Relaxed structures from a DFT study of CHC adsorbed on Rh(111) precovered with 4.0 CH3C per nm²

They can include metastable forms and reference structures, such as a clean host or a free molecule. Learned potentials proposed many of the starting structures, and made any amorphous part.

A slab (C10H13Rh64), relaxed in rev-vdW-DF2 with the first 32 atoms held:
87
Lattice="10.7803 0 0 -5.3901 9.336 0 0 0 22.5" pbc="T T F"
Rh 0 1.556 6
Rh 2.695 1.556 6
Rh 5.39 1.556 6
Rh 8.085 1.556 6
Rh -1.347 3.89 6
Rh 1.347 3.89 6
Rh 4.043 3.89 6
Rh 6.738 3.89 6
Rh -2.695 6.224 6
Rh 0 6.224 6
Rh 2.695 6.224 6
Rh 5.39 6.224 6
Rh -4.043 8.558 6
Rh -1.348 8.558 6
Rh 1.348 8.558 6
Rh 4.043 8.558 6
Rh 1.347 0.778 8.2
Rh 4.043 0.778 8.2
Rh 6.738 0.778 8.2
Rh 9.433 0.778 8.2
Rh 0 3.112 8.2
Rh 2.695 3.112 8.2
Rh 5.39 3.112 8.2
Rh 8.085 3.112 8.2
Rh -1.347 5.446 8.2
Rh 1.347 5.446 8.2
Rh 4.043 5.446 8.2
Rh 6.738 5.446 8.2
Rh -2.695 7.78 8.2
Rh 0 7.78 8.2
Rh 2.695 7.78 8.2
Rh 5.39 7.78 8.2
Rh -0.006 0.009 10.348
Rh 5.392 0.005 10.342
Rh 6.74 6.991 10.345
Rh 2.691 0.011 10.381
Rh 8.086 -0.001 10.369
Rh 1.351 2.333 10.355
Rh 4.057 2.329 10.376
Rh 6.735 2.33 10.396
Rh 9.424 2.337 10.381
Rh -2.696 4.673 10.386
Rh 0.005 4.673 10.373
Rh 2.696 4.678 10.377
Rh 5.383 4.669 10.351
Rh -1.35 6.993 10.364
Rh 1.348 6.993 10.369
Rh 4.048 6.995 10.361
Rh 2.678 1.619 12.531
Rh 2.722 6.24 12.53
Rh -2.745 6.274 12.529
Rh 0.027 1.544 12.63
Rh 8.089 1.607 12.633
Rh 1.329 3.892 12.629
Rh 4.019 3.87 12.627
Rh 5.385 6.207 12.617
Rh -4.051 8.53 12.611
Rh -1.447 8.524 12.579
Rh 1.431 8.527 12.576
Rh 4.03 8.544 12.611
Rh 5.351 1.537 12.652
Rh -1.364 3.906 12.732
Rh 6.732 3.884 12.725
Rh -0.01 6.263 12.719
C -0.009 9.315 13.79
C 5.387 9.316 13.837
C 0.059 4.683 13.923
C 5.303 4.699 13.888
C 8.074 3.067 13.966
C -0.011 7.981 14.17
H -0.016 7.582 15.188
C 5.404 9.288 15.329
C 8.037 2.91 15.444
C 0.203 4.683 15.407
C 5.166 4.791 15.369
H 4.253 5.351 15.63
H 9.845 0.341 15.735
H 0.846 0.562 15.718
H 7.157 2.317 15.745
H 1.124 5.214 15.7
H 5.532 8.254 15.691
H 8.943 2.394 15.803
H 0.267 3.652 15.792
H 5.097 3.786 15.818
H 6.032 5.315 15.809
H 7.984 3.892 15.945
H -0.658 5.18 15.886

A slab (C10H13Rh64), relaxed in rev-vdW-DF2 with the first 32 atoms held:
87
Lattice="10.7803 0 0 -5.3901 9.336 0 0 0 22.5" pbc="T T F"
Rh 0 1.556 6
Rh 2.695 1.556 6
Rh 5.39 1.556 6
Rh 8.085 1.556 6
Rh -1.347 3.89 6
Rh 1.347 3.89 6
Rh 4.043 3.89 6
Rh 6.738 3.89 6
Rh -2.695 6.224 6
Rh 0 6.224 6
Rh 2.695 6.224 6
Rh 5.39 6.224 6
Rh -4.043 8.558 6
Rh -1.348 8.558 6
Rh 1.348 8.558 6
Rh 4.043 8.558 6
Rh 1.347 0.778 8.2
Rh 4.043 0.778 8.2
Rh 6.738 0.778 8.2
Rh 9.433 0.778 8.2
Rh 0 3.112 8.2
Rh 2.695 3.112 8.2
Rh 5.39 3.112 8.2
Rh 8.085 3.112 8.2
Rh -1.347 5.446 8.2
Rh 1.347 5.446 8.2
Rh 4.043 5.446 8.2
Rh 6.738 5.446 8.2
Rh -2.695 7.78 8.2
Rh 0 7.78 8.2
Rh 2.695 7.78 8.2
Rh 5.39 7.78 8.2
Rh 5.387 -0.001 10.339
Rh 4.037 7.006 10.347
Rh 1.345 2.337 10.367
Rh 4.058 2.335 10.36
Rh 6.742 2.314 10.381
Rh 9.424 2.342 10.35
Rh -2.7 4.675 10.372
Rh -0.002 4.678 10.364
Rh 2.709 4.665 10.354
Rh 5.392 4.665 10.378
Rh -1.341 6.992 10.367
Rh 1.35 6.994 10.379
Rh 6.736 6.989 10.366
Rh -5.382 9.332 10.37
Rh -2.695 9.334 10.377
Rh 2.688 9.328 10.382
Rh 8.123 1.598 12.538
Rh 3.983 3.834 12.54
Rh -0.024 1.539 12.643
Rh 2.658 1.589 12.635
Rh 5.373 1.611 12.646
Rh -1.348 3.877 12.63
Rh 1.356 3.935 12.626
Rh 6.72 3.893 12.645
Rh -2.773 6.238 12.639
Rh 2.731 6.207 12.607
Rh -1.424 8.509 12.579
Rh -4.042 8.61 12.631
Rh 1.386 8.553 12.573
Rh 4.025 8.569 12.629
Rh 5.387 6.224 12.718
Rh -0.014 6.261 12.682
C 5.372 0.053 13.789
C 1.333 0.813 13.889
C -0.009 4.654 13.857
C 6.752 5.403 13.929
C 3.977 7.045 13.886
C -0.028 8.054 14.162
H -0.024 7.619 15.165
C 0.01 4.628 15.349
C 1.376 0.798 15.378
C 6.835 5.338 15.414
C 3.831 7.101 15.368
H 2.923 7.663 15.642
H 2.226 0.191 15.732
H -0.126 3.599 15.722
H 7.714 4.748 15.724
H 0.972 5.013 15.731
H 0.443 0.378 15.791
H 1.5 1.821 15.773
H 5.938 4.849 15.831
H -0.803 5.251 15.76
H 3.758 6.085 15.792
H 6.918 6.349 15.85
H 4.7 7.603 15.829

A slab (C10H13Rh64), relaxed in rev-vdW-DF2 with the first 32 atoms held:
87
Lattice="10.7803 0 0 -5.3901 9.336 0 0 0 22.5" pbc="T T F"
Rh 0 1.556 6
Rh 2.695 1.556 6
Rh 5.39 1.556 6
Rh 8.085 1.556 6
Rh -1.347 3.89 6
Rh 1.347 3.89 6
Rh 4.043 3.89 6
Rh 6.738 3.89 6
Rh -2.695 6.224 6
Rh 0 6.224 6
Rh 2.695 6.224 6
Rh 5.39 6.224 6
Rh -4.043 8.558 6
Rh -1.348 8.558 6
Rh 1.348 8.558 6
Rh 4.043 8.558 6
Rh 1.347 0.778 8.2
Rh 4.043 0.778 8.2
Rh 6.738 0.778 8.2
Rh 9.433 0.778 8.2
Rh 0 3.112 8.2
Rh 2.695 3.112 8.2
Rh 5.39 3.112 8.2
Rh 8.085 3.112 8.2
Rh -1.347 5.446 8.2
Rh 1.347 5.446 8.2
Rh 4.043 5.446 8.2
Rh 6.738 5.446 8.2
Rh -2.695 7.78 8.2
Rh 0 7.78 8.2
Rh 2.695 7.78 8.2
Rh 5.39 7.78 8.2
Rh 5.385 0.002 10.339
Rh 1.353 2.34 10.347
Rh 4.042 6.998 10.347
Rh 8.074 0.001 10.366
Rh -1.355 2.347 10.352
Rh 4.045 2.342 10.392
Rh 6.733 2.332 10.407
Rh -2.697 4.673 10.351
Rh -0.006 4.672 10.381
Rh 2.704 4.66 10.364
Rh 5.383 4.665 10.378
Rh -1.341 6.988 10.38
Rh 1.343 6.995 10.366
Rh 6.727 7.001 10.352
Rh -5.373 9.331 10.371
Rh -2.695 9.335 10.37
Rh 8.156 1.527 12.534
Rh -4.038 8.544 12.525
Rh -0.041 1.572 12.616
Rh 2.644 1.564 12.612
Rh -1.37 3.909 12.604
Rh 1.337 3.945 12.623
Rh 4.074 3.875 12.643
Rh -2.749 6.229 12.625
Rh 2.692 6.196 12.621
Rh 0.028 6.253 12.64
Rh 5.376 6.261 12.616
Rh -1.453 8.533 12.573
Rh 1.414 8.553 12.553
Rh 4.05 8.601 12.624
Rh 6.725 3.887 12.718
Rh 5.39 1.562 12.794
C 1.31 2.361 13.829
C 4.034 7.026 13.833
C -0.006 9.223 13.81
C -2.641 4.708 13.885
C 5.345 3.165 13.975
C -0.041 7.871 14.119
H -0.056 7.41 15.114
C 1.278 2.362 15.322
C 4.001 7.055 15.325
C -2.497 4.779 15.367
C 5.256 3.181 15.461
H -1.55 5.278 15.635
H 1.415 1.339 15.712
H 0.312 2.749 15.686
H 2.08 3.004 15.725
H 3.884 6.035 15.729
H 4.934 7.489 15.724
H 3.154 7.665 15.68
H 4.34 2.668 15.795
H 8.292 3.767 15.806
H 5.244 4.214 15.846
H 7.452 5.348 15.818
H 6.118 2.654 15.904

A slab (C10H13Rh64), relaxed in rev-vdW-DF2 with the first 32 atoms held:
87
Lattice="10.7803 0 0 -5.3901 9.336 0 0 0 22.5" pbc="T T F"
Rh 0 1.556 6
Rh 2.695 1.556 6
Rh 5.39 1.556 6
Rh 8.085 1.556 6
Rh -1.347 3.89 6
Rh 1.347 3.89 6
Rh 4.043 3.89 6
Rh 6.738 3.89 6
Rh -2.695 6.224 6
Rh 0 6.224 6
Rh 2.695 6.224 6
Rh 5.39 6.224 6
Rh -4.043 8.558 6
Rh -1.348 8.558 6
Rh 1.348 8.558 6
Rh 4.043 8.558 6
Rh 1.347 0.778 8.2
Rh 4.043 0.778 8.2
Rh 6.738 0.778 8.2
Rh 9.433 0.778 8.2
Rh 0 3.112 8.2
Rh 2.695 3.112 8.2
Rh 5.39 3.112 8.2
Rh 8.085 3.112 8.2
Rh -1.347 5.446 8.2
Rh 1.347 5.446 8.2
Rh 4.043 5.446 8.2
Rh 6.738 5.446 8.2
Rh -2.695 7.78 8.2
Rh 0 7.78 8.2
Rh 2.695 7.78 8.2
Rh 5.39 7.78 8.2
Rh 0.001 0.018 10.347
Rh 5.388 0.001 10.346
Rh 5.385 4.661 10.347
Rh -4.043 7.003 10.349
Rh 2.697 0.021 10.375
Rh 8.084 0.008 10.352
Rh 1.352 2.346 10.361
Rh 4.049 2.328 10.367
Rh 6.728 2.325 10.399
Rh 9.427 2.338 10.387
Rh 0.01 4.675 10.371
Rh 2.691 4.662 10.37
Rh 8.085 4.666 10.379
Rh -1.347 6.994 10.37
Rh 1.344 6.992 10.374
Rh 4.049 7.002 10.357
Rh 2.767 6.239 12.539
Rh 5.396 6.174 12.527
Rh -2.783 6.267 12.542
Rh -1.432 8.504 12.545
Rh 1.48 8.526 12.549
Rh 0.033 1.559 12.632
Rh 2.665 1.604 12.605
Rh 8.099 1.603 12.638
Rh 1.307 3.931 12.617
Rh 4.04 3.927 12.622
Rh 6.758 3.908 12.647
Rh -4.036 8.552 12.613
Rh 4.061 8.557 12.611
Rh -1.36 3.917 12.732
Rh 5.366 1.522 12.79
Rh 0.003 6.291 12.772
C 0.017 0.001 13.845
C 0.091 9.143 13.795
C 3.938 2.415 13.882
C 8.034 3.104 13.929
C 0.046 4.682 13.943
C -0.292 7.879 14.221
H -0.55 7.551 15.234
C -5.368 9.331 15.336
C 3.805 2.456 15.367
C 7.9 3.022 15.41
C 0.186 4.632 15.425
H 9.883 0.461 15.728
H 0.895 0.551 15.722
H 7.032 2.397 15.681
H 2.894 3.006 15.656
H 1.109 5.147 15.741
H 5.462 8.297 15.717
H 3.75 1.434 15.778
H 4.672 2.966 15.819
H 0.23 3.587 15.777
H 7.759 4.025 15.848
H 8.799 2.571 15.862
H -0.672 5.123 15.919

A slab (C10H13Rh64), relaxed in rev-vdW-DF2 with the first 32 atoms held:
87
Lattice="10.7803 0 0 -5.3901 9.336 0 0 0 22.5" pbc="T T F"
Rh 0 1.556 6
Rh 2.695 1.556 6
Rh 5.39 1.556 6
Rh 8.085 1.556 6
Rh -1.347 3.89 6
Rh 1.347 3.89 6
Rh 4.043 3.89 6
Rh 6.738 3.89 6
Rh -2.695 6.224 6
Rh 0 6.224 6
Rh 2.695 6.224 6
Rh 5.39 6.224 6
Rh -4.043 8.558 6
Rh -1.348 8.558 6
Rh 1.348 8.558 6
Rh 4.043 8.558 6
Rh 1.347 0.778 8.2
Rh 4.043 0.778 8.2
Rh 6.738 0.778 8.2
Rh 9.433 0.778 8.2
Rh 0 3.112 8.2
Rh 2.695 3.112 8.2
Rh 5.39 3.112 8.2
Rh 8.085 3.112 8.2
Rh -1.347 5.446 8.2
Rh 1.347 5.446 8.2
Rh 4.043 5.446 8.2
Rh 6.738 5.446 8.2
Rh -2.695 7.78 8.2
Rh 0 7.78 8.2
Rh 2.695 7.78 8.2
Rh 5.39 7.78 8.2
Rh 9.43 2.33 10.35
Rh -0.003 0.023 10.375
Rh 2.691 0.01 10.352
Rh 5.389 0.024 10.375
Rh 8.082 0.011 10.352
Rh 1.348 2.332 10.351
Rh 4.047 2.338 10.386
Rh 6.731 2.34 10.387
Rh -0.002 4.685 10.371
Rh 2.701 4.668 10.38
Rh 5.388 4.68 10.384
Rh 8.073 4.667 10.381
Rh -1.348 7.001 10.353
Rh 1.352 7.003 10.356
Rh 4.046 7 10.354
Rh 6.736 7 10.355
Rh -0.01 1.621 12.528
Rh -0.009 6.281 12.526
Rh 5.38 6.318 12.535
Rh 5.382 1.495 12.591
Rh 2.653 1.556 12.613
Rh 8.116 1.552 12.618
Rh -1.329 3.879 12.613
Rh 1.309 3.885 12.614
Rh -2.682 6.263 12.605
Rh 2.669 6.259 12.61
Rh -4.077 8.548 12.628
Rh -1.339 8.543 12.611
Rh 1.319 8.543 12.616
Rh 4.053 8.546 12.629
Rh 4.005 3.947 12.776
Rh 6.755 3.947 12.771
C -2.709 9.333 13.823
C 2.688 9.33 13.829
C -2.54 4.774 13.872
C 2.519 4.769 13.88
C 5.374 2.764 13.985
C 5.386 4.051 14.368
C 2.708 0.03 15.315
C 8.047 0.025 15.321
H 5.387 4.636 15.284
C -2.413 4.85 15.357
C 2.39 4.841 15.365
H -1.425 5.257 15.628
H 1.404 5.252 15.636
H 1.801 0.52 15.706
H 8.956 0.512 15.715
H 3.593 0.589 15.665
H 7.164 0.587 15.67
H -2.632 8.343 15.725
H 2.603 8.338 15.73
H 2.486 3.838 15.816
H 8.265 3.849 15.812
H 3.165 5.497 15.799
H 7.596 5.512 15.789
